Relaxed structures from a DFT study of a Ge vacancy near the interface of SiO2 on Si0.75Ge0.25(001) strained to Si

They can include metastable forms and reference structures, such as a clean host or a free molecule. Learned potentials proposed many of the starting structures, and made any amorphous part.

A periodic cell (Ge19H6O69Si113, charge -4), relaxed in r2SCAN:
207
Lattice="10.8886 0 0 0 10.8886 0 0.5327 0.1803 30.2467" pbc="T T T"
O 2.826 8.221 0.111
O 8.336 2.727 0.216
Si 1.688 7.135 0.643
Si 1.334 1.297 0.745
Si 4.405 4.108 0.692
Si 3.937 9.325 0.67
Si 7.271 1.596 0.801
Si 7.487 7.404 0.808
Si 9.165 9.108 0.778
Si 9.444 3.766 0.892
Si 2.815 5.422 1.854
Si 5.583 8.22 1.946
Si 2.846 0.04 1.999
Si 8.342 5.525 1.98
Si 0.099 8.217 1.991
Si 5.698 2.779 2.081
Si 8.3 10.85 2.094
Si 0.043 2.572 2.188
Si 4.218 1.424 3.34
Si 1.509 4.05 3.302
Si 4.193 6.804 3.255
Si 7.022 4.162 3.41
Si 9.698 6.824 3.389
Si 1.485 9.553 3.362
Si 6.865 9.553 3.41
Si 9.589 1.282 3.541
Si 2.873 8.171 4.649
Si 2.873 2.77 4.697
Ge 0.128 5.392 4.742
Ge 5.517 5.452 4.726
Si 8.295 8.194 4.687
Si 8.3 2.769 4.777
Ge 0.109 10.817 4.839
Ge 5.503 10.903 4.784
Ge 1.51 1.407 6.14
Ge 1.527 6.83 6.119
Ge 6.935 6.853 6.128
Si 4.147 9.491 6.142
Ge 6.921 1.419 6.174
Si 4.175 4.086 6.151
Si 9.646 4.059 6.183
Si 9.59 9.473 6.186
Si 10.993 2.725 7.544
Si 5.521 2.762 7.531
Si 2.852 5.442 7.529
Si 8.277 5.429 7.496
Si 10.978 8.144 7.507
Si 5.529 8.186 7.52
Si 2.827 10.865 7.503
Si 8.276 10.882 7.53
Si 4.16 1.377 8.84
Si 9.612 1.376 8.902
Si 1.49 4.07 8.878
Si 6.924 4.09 8.876
Si 4.178 6.832 8.899
Si 9.609 6.799 8.855
Si 1.46 9.507 8.856
Si 6.907 9.525 8.88
Si 2.859 2.73 10.242
Ge 10.958 5.41 10.238
Si 8.28 8.163 10.223
Ge 5.492 10.896 10.236
Si 8.263 2.754 10.268
Ge 5.542 5.433 10.283
Si 2.82 8.204 10.259
Ge 10.967 10.845 10.268
Ge 1.461 6.802 11.647
Ge 1.507 1.364 11.651
Ge 6.853 1.407 11.666
Si 4.184 4.042 11.681
Si 9.598 4.092 11.684
Ge 6.928 6.853 11.695
Si 9.597 9.466 11.659
Si 4.138 9.566 11.677
Si 10.993 2.723 12.984
Si 2.86 5.434 13.008
Si 5.504 8.244 13.023
Si 8.184 10.813 12.953
Si 5.501 2.746 13.15
Si 8.278 5.455 13.097
Si 10.925 8.104 13.056
Si 2.828 10.906 13.127
Si 9.579 1.292 14.184
Si 1.496 4.063 14.335
Si 4.237 6.799 14.346
Si 1.443 9.441 14.368
Si 6.903 9.518 14.438
Si 6.85 4.179 14.466
Si 9.519 6.893 14.526
Si 4.13 1.406 14.584
Si 10.831 10.757 15.55
Si 8.333 2.711 15.573
Ge 11.023 5.443 15.712
Si 2.89 8.146 15.74
Ge 5.885 5.925 15.84
Si 2.963 3.028 15.897
Si 8.034 8.12 15.933
Ge 5.591 10.914 15.926
O 0.972 0.9 16.327
Si 9.982 3.688 16.918
Si 4.189 4.707 16.918
Si 1.743 6.575 17.044
Si 9.294 9.776 16.981
Si 7.303 1.284 17.085
Si 4.478 9.187 17.176
Si 0.721 2.076 17.405
O 2.226 2.69 17.392
O 8.357 0.127 17.6
O 2.96 5.62 17.59
O 4.867 3.942 18.216
H 9.471 4.097 18.251
O 0.898 7.12 18.348
O 10.038 9.155 18.34
H 3.683 9.86 18.262
O 6.917 2.259 18.372
O 11.161 1.341 18.79
Si 5.954 8.132 18.803
Si 6.245 3.618 18.957
O 7.233 4.917 18.976
O 9.218 6.728 19.024
Si 10.476 7.762 19.024
Si 7.656 6.443 19.422
O 6.283 9.595 19.6
O 4.857 7.415 19.872
Si 10.891 1.231 20.354
O 5.834 3.283 20.494
O 10.948 8.102 20.555
O 4.843 0.816 20.752
O 9.306 1.163 20.764
Si 5.736 10.358 20.916
O 0.658 10.731 20.908
O 0.661 2.534 21.029
O 7.712 6.405 21.086
O 3.284 2.861 21.194
Si 4.806 2.348 21.302
Si 4.563 7.696 21.425
Si 10.895 9.38 21.525
O 1.648 4.895 21.658
O 4.835 9.274 21.746
O 7.027 10.884 21.741
Si 1.847 3.272 21.818
O 3.037 7.253 21.751
Si 8.603 0.221 21.888
O 9.33 9.666 21.857
O 5.515 6.819 22.406
Si 6.998 6.19 22.511
Si 2.351 6.036 22.56
O 5.308 2.479 22.85
O 6.952 4.616 22.932
O 0.775 9.08 22.911
O 8.843 0.899 23.333
O 1.679 2.773 23.347
O 3.508 5.235 23.362
O 1.335 6.642 23.662
O 7.745 6.997 23.706
Si 6.205 3.455 23.783
H 2.069 3.262 24.079
Si 0.7 8.051 24.145
O 7.234 2.528 24.614
O 10.074 7.771 24.57
Si 8.134 1.19 24.746
O 5.281 4.193 24.893
Si 3.944 5.086 24.901
Si 8.636 7.24 25.025
O 7.23 10.792 25.184
O 1.477 8.671 25.4
O 2.715 4.266 25.571
O 4.164 6.536 25.562
O 9.333 1.472 25.787
O 8.777 5.825 25.808
O 8.019 8.386 26
O 5.491 8.82 25.973
H 2.915 10.609 26.118
Si 6.923 9.566 26.214
O 0.77 2.719 26.41
Si 2.19 9.443 26.635
Si 4.593 7.647 26.668
Si 10.178 2.252 26.918
Si 2.039 3.601 26.886
O 3.264 8.369 27.246
O 9.378 3.622 27.264
Si 9.002 5.203 27.293
O 3.146 2.651 27.565
O 5.311 4.185 27.663
O 1.086 9.947 27.701
O 6.934 10.213 27.694
O 5.434 6.851 27.8
O 1.635 4.804 27.864
O 5.384 1.469 27.964
O 10.211 6.051 27.972
O 10.391 1.188 28.113
O 7.62 5.371 28.092
Si 4.593 2.846 28.269
Si 6.041 5.459 28.389
Si 6.153 0.269 28.769
Si 11.09 10.767 28.804
Si 0.6 5.557 28.864
O 9.991 9.769 29.432
O 1.41 6.769 29.536
H 7.701 7.327 29.626
O 5.09 10.236 29.556
O 7.219 0.995 29.717
O 4.444 3.136 29.843
O 10.926 4.473 29.895
O 1.129 0.363 30.013
O 5.775 5.366 29.975
H 2.371 2.491 30.058

A periodic cell (Ge19H6O69Si113, charge -2), relaxed in r2SCAN:
207
Lattice="10.8886 0 0 0 10.8886 0 0.5327 0.1803 30.2467" pbc="T T T"
O 2.827 8.218 0.158
O 8.329 2.729 0.254
Si 4.392 4.094 0.649
Si 1.687 7.117 0.627
Si 3.946 9.34 0.643
Si 1.28 1.267 0.697
Si 9.156 9.089 0.735
Si 7.256 1.58 0.775
Si 7.45 7.381 0.755
Si 9.44 3.778 0.893
Si 2.811 5.409 1.851
Si 5.579 8.205 1.943
Si 2.82 0.05 1.977
Si 8.3 5.53 1.978
Si 0.093 8.201 1.975
Si 5.666 2.756 2.061
Si 8.294 10.845 2.075
Si 0.038 2.573 2.191
Si 4.197 1.408 3.336
Si 1.482 4.068 3.31
Si 4.189 6.778 3.258
Si 1.45 9.567 3.344
Si 6.967 4.158 3.398
Si 9.68 6.814 3.379
Si 6.844 9.563 3.396
Si 9.59 1.264 3.528
Si 2.842 8.175 4.642
Si 2.852 2.771 4.708
Ge 0.115 5.41 4.749
Ge 5.498 5.445 4.748
Si 8.272 8.199 4.705
Si 8.279 2.756 4.768
Ge 5.492 10.912 4.783
Ge 0.099 10.818 4.852
Ge 1.487 1.416 6.14
Ge 1.497 6.846 6.118
Ge 6.899 6.858 6.123
Si 4.121 9.506 6.119
Ge 6.896 1.423 6.172
Si 4.149 4.083 6.168
Si 9.621 4.069 6.16
Si 9.571 9.485 6.196
Si 10.972 2.744 7.538
Si 8.249 5.444 7.485
Si 2.82 5.465 7.537
Si 5.494 8.202 7.511
Si 10.957 8.157 7.529
Si 2.811 10.884 7.502
Si 8.245 10.896 7.546
Si 5.506 2.754 7.555
Si 4.145 1.358 8.87
Si 9.591 1.398 8.895
Si 1.449 4.097 8.879
Si 6.894 4.12 8.875
Si 9.572 6.8 8.856
Si 4.147 6.857 8.903
Si 1.437 9.542 8.856
Si 6.854 9.539 8.882
Si 2.841 2.76 10.218
Ge 10.896 5.413 10.247
Si 8.217 8.165 10.21
Si 8.241 2.78 10.253
Ge 5.52 5.474 10.277
Si 2.783 8.235 10.262
Ge 5.458 10.866 10.294
Ge 10.954 10.886 10.258
Ge 1.494 1.41 11.626
Ge 6.823 1.454 11.635
Si 4.162 4.079 11.646
Ge 1.384 6.845 11.607
Si 9.54 9.501 11.587
Si 9.544 4.102 11.71
Ge 6.902 6.855 11.726
Si 4.101 9.518 11.749
Si 2.787 5.472 12.92
Si 8.187 10.88 12.89
Si 10.978 2.749 12.98
Si 10.828 8.149 12.998
Si 2.807 0.086 13.109
Si 5.531 2.837 13.11
Si 8.168 5.405 13.15
Si 5.445 8.145 13.131
Si 9.56 1.337 14.191
Si 1.462 4.138 14.292
Si 1.319 9.54 14.254
Si 6.826 9.65 14.332
Si 4.077 6.68 14.447
Si 4.123 1.544 14.505
Si 9.48 6.859 14.48
Si 6.694 4.266 14.61
Si 8.316 2.781 15.521
Si 2.739 8.276 15.554
Si 10.796 10.807 15.571
Ge 11.034 5.51 15.726
Ge 5.569 0.192 15.841
Si 3.095 3.28 15.793
Si 7.993 8.234 15.78
O 0.975 0.866 16.394
Si 4.453 5.211 16.472
Si 4.438 9.239 16.811
Si 10.015 3.698 16.865
Ge 6 7.369 16.873
Si 1.808 6.699 16.975
Si 9.241 9.792 17.041
Si 7.317 1.369 17.065
O 2.332 2.824 17.236
Si 0.843 2.159 17.363
O 3.126 5.817 17.382
O 8.324 0.168 17.611
O 5.276 4.386 17.689
H 9.498 4.087 18.2
H 3.919 9.559 18.177
O 6.907 2.365 18.319
O 1.021 7.217 18.32
O 9.97 9.1 18.358
O 0.455 1.513 18.817
Si 6.274 3.8 18.793
Si 10.61 7.785 19.072
Si 6.349 7.938 19.103
O 7.403 4.918 19.197
O 9.467 6.639 19.223
O 6.415 9.55 19.586
Si 7.957 6.352 19.788
O 4.993 7.383 19.901
O 5.481 3.436 20.169
Si 10.932 1.344 20.351
O 11.153 8.231 20.542
O 4.934 0.828 20.575
O 9.33 1.194 20.674
Si 5.814 10.377 20.849
O 0.721 10.865 20.941
Si 4.749 2.361 21.111
O 0.552 2.667 21.104
O 3.176 2.705 21.171
O 8.1 6.202 21.424
Si 4.683 7.714 21.44
Si 10.985 9.487 21.525
O 1.754 4.938 21.624
O 4.924 9.306 21.711
O 7.075 10.933 21.7
Si 8.654 0.254 21.818
Si 1.829 3.309 21.831
O 3.154 7.294 21.764
O 9.391 9.702 21.77
O 5.678 6.841 22.377
Si 2.432 6.08 22.538
O 5.371 2.511 22.616
Si 7.104 6.153 22.684
O 0.792 9.169 22.949
O 6.943 4.602 23.119
O 8.909 0.902 23.282
O 1.679 2.863 23.376
O 3.575 5.277 23.361
O 1.39 6.696 23.611
Si 6.148 3.35 23.751
O 7.7 7.014 23.916
H 1.998 3.408 24.1
Si 0.735 8.08 24.129
O 7.136 2.365 24.566
O 10.119 7.759 24.578
Si 8.16 1.127 24.685
O 5.143 3.949 24.883
Si 3.954 5.03 24.894
Si 8.719 7.227 25.131
O 7.355 10.67 25.144
O 1.511 8.665 25.409
O 2.639 4.347 25.563
O 4.307 6.44 25.59
O 9.319 1.491 25.754
O 8.884 5.78 25.855
O 5.591 8.755 25.963
O 8.143 8.344 26.169
Si 7.013 9.51 26.224
H 2.953 10.601 26.168
O 0.771 2.696 26.4
Si 2.244 9.407 26.639
Si 4.673 7.603 26.655
Si 10.184 2.214 26.894
Si 2.029 3.596 26.855
O 3.333 8.325 27.215
O 9.413 3.576 27.34
Si 9.04 5.155 27.333
O 3.169 2.652 27.492
O 5.337 4.187 27.659
O 6.951 10.221 27.68
O 5.486 6.856 27.848
O 1.152 9.873 27.752
O 1.645 4.747 27.906
O 5.388 1.474 27.96
O 10.217 6.026 28.046
O 10.405 1.113 28.065
O 7.654 5.335 28.127
Si 4.592 2.853 28.225
Si 6.074 5.447 28.39
Si 6.159 0.268 28.732
Si 11.085 10.7 28.772
Si 0.626 5.53 28.877
O 9.964 9.703 29.392
O 1.435 6.761 29.525
O 5.101 10.236 29.541
H 7.695 7.344 29.565
O 7.225 0.981 29.7
O 4.395 3.145 29.807
H 2.316 2.414 29.961
O 10.976 4.475 29.958
O 5.797 5.346 29.984
O 1.03 0.3 30.061

A periodic cell (Ge19H6O69Si113, charge +1, net moment 1 μB), relaxed in r2SCAN:
207
Lattice="10.8886 0 0 0 10.8886 0 0.5327 0.1803 30.2467" pbc="T T T"
O 2.821 8.218 0.15
O 8.329 2.725 0.254
Si 4.401 4.099 0.634
Si 1.669 7.123 0.593
Si 3.948 9.337 0.609
Si 1.282 1.278 0.68
Si 7.448 7.385 0.741
Si 9.148 9.096 0.728
Si 7.26 1.575 0.763
Si 9.442 3.79 0.85
Si 2.814 5.42 1.831
Si 2.834 0.059 1.949
Si 5.581 8.214 1.925
Si 8.308 5.537 1.958
Si 0.094 8.213 1.963
Si 5.678 2.765 2.053
Si 8.303 10.85 2.079
Si 0.056 2.607 2.164
Si 4.197 6.791 3.232
Si 4.207 1.413 3.312
Si 1.493 4.086 3.294
Si 1.466 9.577 3.315
Si 6.985 4.167 3.377
Si 9.688 6.818 3.358
Si 6.846 9.565 3.382
Si 9.612 1.287 3.497
Si 2.859 8.188 4.626
Si 2.865 2.778 4.689
Ge 0.127 5.421 4.736
Ge 5.521 5.467 4.722
Si 8.281 8.2 4.69
Ge 5.498 0.032 4.767
Si 8.3 2.769 4.753
Ge 0.117 10.832 4.824
Ge 1.503 1.419 6.119
Ge 6.911 1.428 6.141
Si 4.174 4.104 6.123
Si 9.644 4.077 6.146
Ge 1.514 6.855 6.092
Ge 6.923 6.859 6.12
Si 4.137 9.518 6.107
Si 9.587 9.495 6.158
Si 10.992 2.744 7.526
Si 5.527 2.781 7.514
Si 8.283 5.444 7.491
Si 2.846 5.472 7.506
Si 5.516 8.214 7.501
Si 10.976 8.169 7.496
Si 2.825 10.895 7.497
Si 8.265 10.903 7.513
Si 4.162 1.408 8.826
Si 1.489 4.096 8.847
Si 9.623 6.81 8.844
Si 1.441 9.542 8.835
Si 9.609 1.387 8.87
Si 6.924 4.102 8.863
Si 4.168 6.86 8.874
Si 6.886 9.557 8.859
Si 2.848 2.762 10.224
Ge 10.979 5.424 10.232
Ge 5.542 5.467 10.243
Si 2.794 8.234 10.23
Si 8.264 8.182 10.181
Ge 5.491 10.94 10.23
Si 8.271 2.753 10.253
Ge 10.959 10.882 10.254
Ge 1.49 1.402 11.627
Si 4.182 4.096 11.629
Si 9.636 4.068 11.643
Ge 1.46 6.832 11.632
Ge 6.936 6.859 11.648
Si 9.566 9.494 11.601
Si 4.093 9.618 11.617
Ge 6.865 1.428 11.665
Si 5.478 8.283 12.902
Si 11.007 2.736 13.024
Si 8.311 5.433 13.015
Si 2.874 5.474 12.994
Si 10.882 8.135 12.992
Si 8.195 10.83 12.954
Si 5.503 2.818 13.09
Si 2.796 10.951 13.101
Si 9.581 1.297 14.227
Si 1.52 4.118 14.346
Si 4.236 6.909 14.288
Si 1.364 9.479 14.3
Si 6.801 9.533 14.349
Si 6.933 4.171 14.419
Si 9.544 6.822 14.445
Si 4.137 1.492 14.489
Si 8.304 2.675 15.641
Si 2.783 8.183 15.642
Si 10.699 10.637 15.59
Ge 5.964 6 15.723
Si 7.812 7.896 15.737
Ge 11.043 5.479 15.769
Ge 5.528 10.982 15.811
Si 3.05 3.115 15.867
O 0.779 0.652 16.558
Si 10.044 3.631 16.819
Si 9.073 9.519 17.024
Si 4.022 9.588 17.006
Si 7.23 1.184 17.103
Si 4.331 4.803 17.055
Si 1.793 6.627 17.083
O 2.257 2.612 17.253
Si 0.747 2.015 17.433
O 3.059 5.705 17.596
O 8.215 10.829 17.556
H 3.147 10.413 17.891
O 5.067 4.085 18.308
O 9.836 8.896 18.327
O 6.794 2.071 18.402
O 1.028 7.234 18.382
Si 5.508 8.628 18.558
O 0.367 1.515 18.904
Si 6.326 3.461 19.11
O 9.486 6.416 19.125
Si 10.533 7.656 19.114
O 7.523 4.56 19.191
O 5.918 9.967 19.411
O 4.998 7.503 19.63
Si 8.773 5.239 20.008
H 9.756 4.2 20.307
Si 10.919 1.303 20.452
O 5.819 3.093 20.586
O 10.956 8.146 20.594
O 9.314 1.226 20.74
O 0.656 10.763 20.916
Si 5.65 10.417 20.958
O 4.612 0.754 21.052
O 0.646 2.573 21.196
O 3.265 2.95 21.276
Si 4.778 7.57 21.255
O 8.263 5.957 21.368
Si 4.721 2.316 21.486
O 3.255 7.136 21.582
Si 10.876 9.436 21.569
O 7.025 10.956 21.576
O 1.652 4.949 21.742
O 5.06 9.106 21.713
O 9.305 9.732 21.846
Si 8.582 0.291 21.856
Si 1.839 3.333 21.949
O 5.798 6.571 21.986
Si 2.493 6.076 22.542
Si 7.184 5.98 22.565
O 5.246 2.453 23.011
O 0.731 9.153 22.964
O 7 4.462 23.086
O 8.753 0.994 23.292
O 3.636 5.27 23.364
O 1.71 2.829 23.469
O 1.56 6.798 23.634
O 7.665 6.948 23.769
Si 6.178 3.377 23.957
H 2.073 3.341 24.199
Si 0.717 8.068 24.157
O 10.105 7.6 24.476
Si 8.144 1.153 24.773
O 7.163 2.433 24.812
Si 3.958 5.105 24.931
O 5.267 4.18 25.022
Si 8.663 7.167 25.023
O 7.323 10.691 25.157
O 1.369 8.689 25.482
O 2.681 4.324 25.566
O 4.175 6.551 25.589
O 9.387 1.423 25.768
O 8.774 5.74 25.793
O 8.108 8.322 26.028
O 5.557 8.786 25.987
H 2.875 10.627 26.1
Si 7.002 9.5 26.207
O 0.776 2.723 26.437
Si 2.186 9.455 26.648
Si 4.615 7.657 26.682
Si 10.188 2.225 26.91
Si 2.054 3.601 26.872
O 3.292 8.402 27.245
O 9.359 3.569 27.299
Si 9.002 5.153 27.279
O 3.183 2.644 27.512
O 5.349 4.176 27.692
O 6.994 10.188 27.681
O 5.434 6.855 27.839
O 1.145 9.947 27.793
O 1.693 4.775 27.91
O 10.226 6.013 27.935
O 5.413 1.461 27.962
O 10.392 1.173 28.131
O 7.649 5.378 28.126
Si 4.61 2.835 28.238
Si 6.065 5.463 28.383
Si 6.185 0.245 28.714
Si 0.612 5.548 28.818
Si 11.056 10.74 28.804
O 9.934 9.72 29.394
O 1.385 6.784 29.511
O 5.115 10.212 29.516
H 7.694 7.349 29.553
O 7.234 0.949 29.712
O 4.412 3.12 29.828
H 2.308 2.386 29.903
O 10.938 4.497 29.898
O 5.795 5.365 29.986
O 0.967 0.299 30.137

A periodic cell (Ge19H6O69Si113, charge +2), relaxed in r2SCAN:
207
Lattice="10.8886 0 0 0 10.8886 0 0.5327 0.1803 30.2467" pbc="T T T"
O 2.819 8.216 0.146
O 8.333 2.726 0.252
Si 4.412 4.104 0.648
Si 1.666 7.122 0.59
Si 3.944 9.335 0.606
Si 1.283 1.283 0.688
Si 7.452 7.382 0.731
Si 9.146 9.099 0.722
Si 7.262 1.58 0.765
Si 9.45 3.787 0.841
Si 2.816 5.423 1.83
Si 2.835 0.056 1.947
Si 8.316 5.536 1.949
Si 5.584 8.211 1.914
Si 0.095 8.216 1.957
Si 5.688 2.768 2.063
Si 8.305 10.849 2.076
Si 0.06 2.611 2.167
Si 4.203 6.789 3.226
Si 4.212 1.41 3.308
Si 1.499 4.086 3.293
Si 1.47 9.574 3.311
Si 6.999 4.168 3.377
Si 9.694 6.817 3.35
Si 6.849 9.56 3.374
Si 9.616 1.283 3.494
Si 2.865 8.183 4.617
Si 2.871 2.774 4.681
Si 8.308 2.764 4.748
Ge 0.13 5.419 4.728
Ge 5.528 5.464 4.715
Si 8.286 8.196 4.679
Ge 0.123 10.826 4.819
Ge 5.503 10.915 4.758
Ge 1.511 1.413 6.11
Ge 6.92 1.42 6.131
Si 4.182 4.098 6.115
Si 9.65 4.072 6.141
Ge 1.522 6.848 6.082
Ge 6.931 6.855 6.111
Si 4.144 9.51 6.097
Si 9.592 9.487 6.149
Si 11.001 2.737 7.512
Si 5.537 2.772 7.501
Si 8.286 5.437 7.481
Si 2.853 5.463 7.492
Si 5.524 8.208 7.488
Si 10.983 8.158 7.482
Si 2.833 10.886 7.482
Si 8.272 10.894 7.5
Si 4.173 1.396 8.811
Si 1.496 4.087 8.834
Si 9.63 6.801 8.832
Si 1.449 9.531 8.817
Si 6.893 9.548 8.847
Si 9.617 1.38 8.854
Si 6.929 4.092 8.853
Si 4.176 6.851 8.859
Si 2.856 2.746 10.2
Si 8.283 2.744 10.233
Ge 10.986 5.41 10.216
Ge 5.542 5.455 10.229
Si 2.803 8.223 10.207
Si 8.269 8.172 10.163
Ge 5.501 10.93 10.217
Ge 10.969 10.871 10.228
Ge 1.5 1.385 11.606
Ge 6.879 1.422 11.648
Si 4.179 4.076 11.61
Si 9.646 4.054 11.629
Ge 1.468 6.822 11.611
Ge 6.947 6.842 11.628
Si 9.577 9.49 11.577
Si 4.099 9.605 11.597
Si 5.487 8.266 12.87
Si 8.219 10.831 12.934
Si 11.024 2.719 13.002
Si 8.317 5.411 12.991
Si 2.872 5.457 12.974
Si 10.886 8.126 12.958
Si 5.51 2.808 13.064
Si 2.803 10.932 13.079
Si 9.62 1.282 14.233
Si 1.537 4.078 14.345
Si 4.256 6.877 14.254
Si 1.356 9.467 14.277
Si 6.832 9.507 14.302
Si 6.925 4.169 14.4
Si 9.55 6.811 14.411
Si 4.148 1.477 14.46
Si 8.276 2.649 15.617
Si 2.753 8.11 15.579
Si 10.704 10.6 15.603
Ge 5.963 5.983 15.714
Si 7.829 7.87 15.687
Ge 5.593 0.096 15.751
Ge 11.051 5.487 15.757
Si 3.077 3.083 15.863
O 0.776 0.548 16.648
Si 10.118 3.546 16.627
Si 3.992 9.603 16.827
Si 9.069 9.478 17.007
Si 7.252 1.152 17.119
Si 4.354 4.77 17.059
Si 1.814 6.591 17.093
O 2.285 2.545 17.24
Si 0.776 1.964 17.43
O 3.083 5.68 17.606
O 8.201 10.775 17.576
H 3.172 10.414 17.789
O 5.098 4.072 18.321
O 9.83 8.839 18.301
O 6.804 2.039 18.406
O 1.059 7.227 18.381
Si 5.029 8.814 18.72
O 0.34 1.62 18.923
Si 6.347 3.428 19.128
O 9.534 6.354 19.108
Si 10.546 7.623 19.106
O 7.56 4.511 19.207
O 5.687 10.055 19.472
O 4.86 7.558 19.683
Si 8.799 5.215 20.027
H 9.77 4.179 20.369
Si 10.926 1.315 20.468
O 5.835 3.04 20.597
O 10.95 8.137 20.58
O 9.323 1.234 20.758
O 0.661 10.751 20.855
Si 5.606 10.447 21.085
O 4.578 0.769 21.249
O 0.669 2.55 21.252
O 3.28 3.007 21.278
O 8.272 5.997 21.342
Si 4.745 7.564 21.358
O 7.052 10.921 21.531
Si 4.719 2.364 21.556
Si 10.896 9.433 21.554
O 3.225 7.15 21.669
O 1.627 4.948 21.805
O 5.067 9.095 21.798
Si 8.597 0.293 21.871
O 9.335 9.743 21.866
Si 1.855 3.333 21.992
O 5.807 6.546 21.964
Si 7.216 5.997 22.564
Si 2.459 6.069 22.62
O 0.784 9.147 22.926
O 5.239 2.555 23.068
O 7.069 4.476 23.075
O 8.713 1.008 23.298
O 3.63 5.278 23.406
O 1.778 2.793 23.499
O 1.524 6.793 23.701
O 7.669 6.987 23.752
Si 6.223 3.447 23.995
H 2.163 3.284 24.234
Si 0.716 8.111 24.169
O 10.085 7.696 24.464
Si 8.131 1.167 24.795
O 7.178 2.47 24.84
O 5.357 4.312 25.042
Si 3.977 5.131 24.975
Si 8.662 7.213 25.021
O 7.287 10.716 25.16
O 1.375 8.758 25.472
O 2.746 4.267 25.587
O 4.112 6.59 25.617
O 9.389 1.417 25.771
O 8.8 5.782 25.772
O 8.082 8.348 26.026
O 5.533 8.804 25.997
H 2.881 10.681 26.121
Si 6.975 9.522 26.216
O 0.771 2.727 26.43
Si 4.583 7.689 26.709
Si 2.18 9.511 26.659
Si 10.18 2.241 26.911
Si 2.048 3.594 26.889
O 9.348 3.591 27.265
Si 8.987 5.174 27.262
O 3.27 8.452 27.268
O 3.141 2.631 27.576
O 5.285 4.192 27.7
O 6.984 10.209 27.686
O 1.124 9.994 27.788
O 1.667 4.808 27.869
O 5.399 6.871 27.855
O 5.402 1.476 27.965
O 10.192 6.027 27.957
O 10.372 1.208 28.147
O 7.609 5.384 28.068
Si 4.585 2.837 28.265
Si 6.034 5.471 28.377
Si 6.172 0.26 28.721
Si 0.597 5.556 28.812
Si 11.037 10.77 28.812
O 9.923 9.736 29.392
O 1.377 6.784 29.511
H 7.703 7.338 29.543
O 5.104 10.22 29.513
O 7.222 0.96 29.719
H 2.311 2.392 29.915
O 4.421 3.113 29.858
O 10.948 4.481 29.883
O 5.803 5.362 29.985
O 0.95 0.316 30.147
